Relaxed structures: In(101) on TiO2-ended SrTiO3(001) (cubic perovskite structure)

The metal film is strained to fit the substrate, and the learned potential PET-MAD placed it. DFT then relaxed the substrate's upper half and the film's two nearest planes, with the rest of the film rigid.

The substrate's slab alone (45 O, 15 Sr and 15 Ti atoms), relaxed in r2SCAN+rVV10:
75
Lattice="3.8971 7.7941 0 -7.7941 3.8971 0 0 0 31.7557" pbc="T T F"
O -1.949 1.949 5.5
O -5.846 5.846 5.5
O -1.949 5.846 5.5
O 1.948 5.846 5.5
O -1.949 9.743 5.5
Sr -7.793 3.898 5.688
Sr -3.896 3.898 5.688
Sr 0.001 3.898 5.688
Sr -3.896 7.795 5.688
Sr 0.001 7.795 5.688
O -3.897 1.949 7.446
Ti -1.947 1.949 7.401
O 0 1.949 7.446
O -5.844 3.897 7.447
O -1.947 3.897 7.447
Ti -5.844 5.846 7.401
O -3.897 5.846 7.446
Ti -1.947 5.846 7.401
O 0 5.846 7.446
Ti 1.95 5.846 7.401
O -5.844 7.794 7.447
O -1.947 7.794 7.447
O 1.95 7.794 7.447
O -3.897 9.743 7.446
Ti -1.947 9.743 7.401
Sr 0 0 9.417
O -1.949 1.948 9.417
Sr -3.897 3.897 9.417
Sr 0 3.897 9.417
O -5.846 5.846 9.417
O -1.949 5.846 9.417
O 1.949 5.846 9.417
Sr -3.897 7.794 9.417
Sr 0 7.794 9.417
O -1.949 9.743 9.417
Ti -1.975 1.954 11.331
O -5.828 3.894 11.348
O -1.932 3.894 11.348
Ti -5.872 5.851 11.331
Ti -1.975 5.851 11.332
Ti 1.923 5.851 11.331
Ti -1.975 9.749 11.33
O -3.884 1.945 11.353
O 0.013 1.944 11.351
O -3.884 5.842 11.352
O 0.014 5.842 11.351
O -5.829 7.791 11.352
O -1.932 7.792 11.351
O 1.965 7.792 11.35
O -3.884 9.739 11.351
O -1.932 1.95 13.313
O -5.831 5.838 13.312
O -1.933 5.843 13.311
O 1.963 5.846 13.312
O -1.936 9.743 13.312
Sr -3.917 3.901 13.426
Sr -0.022 3.902 13.428
Sr -3.916 7.796 13.425
Sr -0.021 7.794 13.424
Sr 3.878 7.797 13.424
Ti -2.001 1.949 15.147
Ti -5.897 5.847 15.148
Ti -1.999 5.847 15.15
Ti 1.901 5.848 15.147
Ti -1.996 9.748 15.147
O -3.854 1.945 15.237
O 0.044 1.944 15.241
O -5.806 3.892 15.237
O -1.91 3.9 15.239
O -3.856 5.841 15.239
O 0.044 5.843 15.241
O -5.807 7.789 15.23
O -1.911 7.791 15.235
O 1.987 7.794 15.233
O -3.857 9.741 15.242

The strained film alone (32 In atoms), relaxed in r2SCAN+rVV10:
32
Lattice="3.8971 7.7941 0 -7.7941 3.8971 0 0 0 31.7557" pbc="T T F"
In -2.481 3.618 18.146
In -5.901 4.104 18.15
In 0.917 3.128 18.178
In -0.058 6.047 18.167
In -3.469 6.543 18.191
In 2.378 8.485 18.187
In -1.029 8.975 18.179
In -4.44 9.465 18.152
In 0.107 1.26 20.819
In -3.305 1.755 20.822
In -0.895 4.182 20.83
In -4.295 4.664 20.816
In 1.55 6.614 20.826
In -1.851 7.107 20.826
In -5.265 7.601 20.824
In -2.831 10.029 20.826
In -1.663 2.3 23.411
In -5.072 2.787 23.411
In 0.773 4.736 23.411
In -2.637 5.223 23.411
In -6.047 5.71 23.411
In 3.209 7.171 23.411
In -0.201 7.658 23.411
In -3.611 8.146 23.411
In 0.097 2.886 26.11
In -3.313 3.373 26.11
In -6.723 3.861 26.11
In 2.532 5.322 26.11
In -0.878 5.809 26.11
In -4.288 6.296 26.11
In 1.558 8.245 26.11
In -1.852 8.732 26.11

The substrate's slab alone (45 O, 15 Sr and 15 Ti atoms), relaxed in r2SCAN+rVV10:
75
Lattice="3.8971 7.7941 0 -7.7941 3.8971 0 0 0 31.7557" pbc="T T F"
O -1.949 1.949 5.5
O -5.846 5.846 5.5
O -1.949 5.846 5.5
O 1.948 5.846 5.5
O -1.949 9.743 5.5
Sr -7.793 3.898 5.688
Sr -3.896 3.898 5.688
Sr 0.001 3.898 5.688
Sr -3.896 7.795 5.688
Sr 0.001 7.795 5.688
O -3.897 1.949 7.446
Ti -1.947 1.949 7.401
O 0 1.949 7.446
O -5.844 3.897 7.447
O -1.947 3.897 7.447
Ti -5.844 5.846 7.401
O -3.897 5.846 7.446
Ti -1.947 5.846 7.401
O 0 5.846 7.446
Ti 1.95 5.846 7.401
O -5.844 7.794 7.447
O -1.947 7.794 7.447
O 1.95 7.794 7.447
O -3.897 9.743 7.446
Ti -1.947 9.743 7.401
Sr 0 0 9.417
O -1.949 1.948 9.417
Sr -3.897 3.897 9.417
Sr 0 3.897 9.417
O -5.846 5.846 9.417
O -1.949 5.846 9.417
O 1.949 5.846 9.417
Sr -3.897 7.794 9.417
Sr 0 7.794 9.417
O -1.949 9.743 9.417
Ti -1.934 1.936 11.334
Ti -5.831 5.833 11.334
Ti -1.934 5.833 11.334
Ti 1.963 5.833 11.334
Ti -1.934 9.73 11.334
O -3.904 1.956 11.353
O -0.007 1.956 11.353
O -5.855 3.903 11.353
O -1.958 3.903 11.353
O 1.939 3.903 11.353
O -3.904 5.854 11.353
O -0.007 5.853 11.353
O -1.958 7.8 11.353
O 1.939 7.8 11.353
O -3.904 9.75 11.353
O -1.961 1.96 13.315
O -5.858 5.858 13.315
O -1.961 5.858 13.315
O 1.936 5.858 13.315
O -1.961 9.755 13.315
Sr -3.879 3.88 13.422
Sr 0.018 3.88 13.422
Sr -3.879 7.777 13.422
Sr 0.018 7.777 13.422
Sr -3.879 11.674 13.422
Ti -1.9 1.9 15.153
O -3.939 1.986 15.243
O -0.041 1.986 15.243
O -5.883 3.938 15.243
O -1.986 3.938 15.243
O 1.911 3.938 15.243
Ti -5.797 5.797 15.153
Ti -1.9 5.797 15.153
Ti 1.997 5.797 15.153
O -3.939 5.883 15.243
O -0.041 5.883 15.243
O -1.986 7.835 15.243
O 1.911 7.835 15.243
Ti -1.9 9.694 15.153
O -3.938 9.78 15.243

The strained film alone (32 In atoms), relaxed in r2SCAN+rVV10:
32
Lattice="3.8971 7.7941 0 -7.7941 3.8971 0 0 0 31.7557" pbc="T T F"
In -1.497 0.979 17.683
In 0.939 3.414 17.683
In -2.471 3.901 17.683
In -5.881 4.388 17.683
In -0.036 6.337 17.683
In -3.445 6.824 17.683
In -1.01 9.26 17.683
In -4.42 9.747 17.683
In 0.229 1.557 20.349
In -3.181 2.044 20.349
In -0.745 4.479 20.349
In -4.155 4.967 20.349
In 1.69 6.915 20.349
In -1.72 7.402 20.349
In -5.13 7.889 20.349
In -2.694 10.325 20.349
In -1.404 2.637 22.925
In -4.814 3.124 22.925
In 1.032 5.073 22.925
In -2.378 5.56 22.925
In -5.788 6.047 22.925
In 3.468 7.508 22.925
In 0.058 7.996 22.925
In -3.352 8.483 22.925
In 0.355 3.223 25.624
In -3.054 3.711 25.624
In -6.464 4.198 25.624
In 2.791 5.659 25.624
In -0.619 6.146 25.624
In -4.029 6.633 25.624
In 1.817 8.582 25.624
In -1.593 9.069 25.624
